Relaxed surfaces of NiCu2SnIn5 (P4/mbm)

Miller indices refer to the conventional cell with roughly a = 6.5 Å, c = 16.2 Å. A slab's termination, or an adsorbate's site, needn't be the most stable one. Unless it was free, the lattice is the bulk crystal's, which may come from another functional.

A (103) slab with CO2H added as an adsorbate (1 C, 24 Cu, 1 H, 60 In, 12 Ni, 2 O and 12 Sn atoms), relaxed in r2SCAN with the first 54 atoms held:
112
Lattice="6.5141 0 0 0 25.417 0 0 0 25.4868" pbc="T T F"
In 1.409 6.663 5.721
In 4.66 2.255 5.813
In 4.629 11.038 5.761
In 1.368 15.26 5.951
In 1.393 23.25 5.976
Sn 4.536 19.327 6.188
Cu 3.246 8.742 6.345
In 1.229 10.479 6.327
Cu 6.495 4.364 6.378
In 4.459 6.136 6.38
In 1.216 1.772 6.454
Cu 6.481 12.996 6.469
In 4.466 14.685 6.489
Cu 3.219 25.365 6.488
In 4.503 22.84 6.565
Ni 3.216 17.09 6.718
Sn 1.208 18.719 6.667
Ni 6.459 21.074 6.72
In 5.571 8.691 7.746
In 2.308 4.354 7.769
In 5.535 0.035 7.919
In 2.172 12.905 8.012
Sn 5.507 17.059 8.09
In 2.206 21.179 8.148
Cu 0.023 6.145 8.292
Cu 3.274 1.818 8.386
Cu 3.257 10.425 8.375
In 2.155 7.849 8.59
Ni 6.512 14.635 8.616
Ni 3.236 18.757 8.642
Cu 6.503 22.937 8.553
In 5.416 3.54 8.65
In 5.338 12.148 8.693
In 2.129 24.662 8.792
Sn 2.16 16.221 8.887
In 5.357 20.426 8.97
In 4.301 6.181 9.875
In 1.045 1.892 10.004
In 1.088 10.405 10.017
Sn 4.302 14.628 10.161
In 4.274 23.075 10.188
Cu 3.247 3.582 10.347
Cu 6.512 7.865 10.318
In 1.092 18.75 10.27
Ni 3.245 12.102 10.487
Cu 6.492 24.74 10.495
In 1.11 5.269 10.608
In 4.408 9.574 10.642
Ni 6.51 16.249 10.594
Cu 3.213 20.481 10.66
In 4.34 0.993 10.765
Sn 1.064 13.704 10.853
In 4.378 17.926 10.914
In 1.044 22.163 10.977
In 5.471 3.646 11.987
In 2.143 7.874 12.079
Sn 5.466 12.071 12.125
In 2.207 24.782 12.176
Cu 3.337 5.356 12.333
In 2.121 16.186 12.297
Cu 0.067 1.078 12.441
Ni 0.024 9.563 12.379
Ni 3.292 13.659 12.491
In 5.382 20.537 12.454
In 5.461 7.071 12.738
Cu 0.019 17.92 12.703
Cu 3.248 22.239 12.707
In 2.272 2.784 12.785
Sn 2.229 11.145 12.83
In 5.49 15.318 12.972
In 5.533 23.878 13.008
In 2.125 19.728 13.094
In 4.47 1.22 14.14
In 1.218 5.431 14.058
Sn 4.389 9.582 14.129
In 4.204 17.848 14.135
In 1.198 13.599 14.305
Cu 0.065 2.959 14.402
Ni 3.32 7.087 14.367
Ni 0.03 11.154 14.378
Cu 3.303 15.265 14.561
In 1.144 22.3 14.611
Cu 3.279 24.073 14.623
In 4.368 4.682 14.839
Cu 6.471 19.503 14.751
In 1.112 0.479 14.929
Sn 1.046 8.745 14.922
In 4.389 12.831 14.964
In 0.946 16.863 15.189
In 4.271 21.54 15.313
Ni 0.092 4.786 16.298
Ni 3.328 8.729 16.311
In 2.295 19.454 16.343
Sn 5.346 7.121 16.379
In 5.377 24.259 16.431
Cu 3.365 0.695 16.469
In 2.021 3.06 16.481
Cu 3.276 16.847 16.53
In 2.083 11.092 16.584
Cu 0.062 12.745 16.558
In 5.322 15.181 16.747
Cu 0.033 21.029 16.67
Sn 2.015 6.51 16.869
In 5.219 2.626 17.018
In 5.258 18.521 17.01
In 5.21 10.487 17.09
In 2.028 14.545 17.291
In 1.845 23.976 17.257
O 6.494 21.14 18.63
O 5.814 19.035 19.087
C 6.222 20.187 19.398
H 6.353 20.373 20.475

A (103) slab (24 Cu, 60 In, 12 Ni and 12 Sn atoms), relaxed in r2SCAN with the first 54 atoms held:
108
Lattice="6.5141 0 0 0 25.417 0 0 0 25.4868" pbc="T T F"
In 1.409 6.663 5.721
In 4.66 2.255 5.813
In 4.629 11.038 5.761
In 1.368 15.26 5.951
In 1.393 23.25 5.976
Sn 4.536 19.327 6.188
Cu 3.246 8.742 6.345
In 1.229 10.479 6.327
Cu 6.495 4.364 6.378
In 4.459 6.136 6.38
In 1.216 1.772 6.454
Cu 6.481 12.996 6.469
In 4.466 14.685 6.489
Cu 3.219 25.365 6.488
In 4.503 22.84 6.565
Ni 3.216 17.09 6.718
Sn 1.208 18.719 6.667
Ni 6.459 21.074 6.72
In 5.571 8.691 7.746
In 2.308 4.354 7.769
In 5.535 0.035 7.919
In 2.172 12.905 8.012
Sn 5.507 17.059 8.09
In 2.206 21.179 8.148
Cu 0.023 6.145 8.292
Cu 3.274 1.818 8.386
Cu 3.257 10.425 8.375
In 2.155 7.849 8.59
Ni 6.512 14.635 8.616
Ni 3.236 18.757 8.642
Cu 6.503 22.937 8.553
In 5.416 3.54 8.65
In 5.338 12.148 8.693
In 2.129 24.662 8.792
Sn 2.16 16.221 8.887
In 5.357 20.426 8.97
In 4.301 6.181 9.875
In 1.045 1.892 10.004
In 1.088 10.405 10.017
Sn 4.302 14.628 10.161
In 4.274 23.075 10.188
Cu 3.247 3.582 10.347
Cu 6.512 7.865 10.318
In 1.092 18.75 10.27
Ni 3.245 12.102 10.487
Cu 6.492 24.74 10.495
In 1.11 5.269 10.608
In 4.408 9.574 10.642
Ni 6.51 16.249 10.594
Cu 3.213 20.481 10.66
In 4.34 0.993 10.765
Sn 1.064 13.704 10.853
In 4.378 17.926 10.914
In 1.044 22.163 10.977
In 5.479 3.626 12.003
In 2.143 7.874 12.077
Sn 5.456 12.084 12.137
In 2.2 24.791 12.207
Cu 3.332 5.331 12.331
In 2.131 16.219 12.334
Ni 0.019 9.561 12.391
In 5.419 20.496 12.387
Cu 0.056 1.058 12.488
Ni 3.286 13.688 12.503
Cu 3.298 22.201 12.644
In 5.451 7.056 12.73
Cu 0.024 17.927 12.668
In 2.271 2.735 12.801
Sn 2.225 11.162 12.838
In 5.445 15.391 12.974
In 5.508 23.888 12.981
In 2.245 19.592 13.118
In 1.198 5.392 14.038
Sn 4.38 9.578 14.119
In 4.44 1.149 14.198
In 1.193 13.65 14.294
In 1.148 22.24 14.348
Cu 0.056 2.877 14.433
Ni 3.31 7.056 14.36
Ni 0.024 11.165 14.38
In 4.411 17.924 14.435
Cu 3.284 15.373 14.624
Cu 3.282 23.962 14.602
Cu 0.023 19.631 14.705
In 4.34 4.628 14.846
Sn 1.032 8.737 14.909
In 4.377 12.896 14.97
In 1.024 0.341 15.056
In 4.238 21.383 15.22
In 0.978 17.069 15.251
Ni 0.09 4.733 16.274
Ni 3.317 8.723 16.288
In 2.05 2.961 16.417
Sn 5.322 7.09 16.354
Cu 3.343 0.422 16.474
In 2.069 11.11 16.539
Cu 0.061 12.797 16.532
In 5.373 23.992 16.467
In 2.118 19.609 16.629
Cu 0.076 21.39 16.597
In 5.317 15.29 16.73
Cu 3.309 17.031 16.674
Sn 1.989 6.499 16.833
In 5.167 2.563 17.029
In 5.186 10.523 17.058
In 1.903 23.538 17.192
In 1.966 14.693 17.263
In 5.2 19.068 17.327
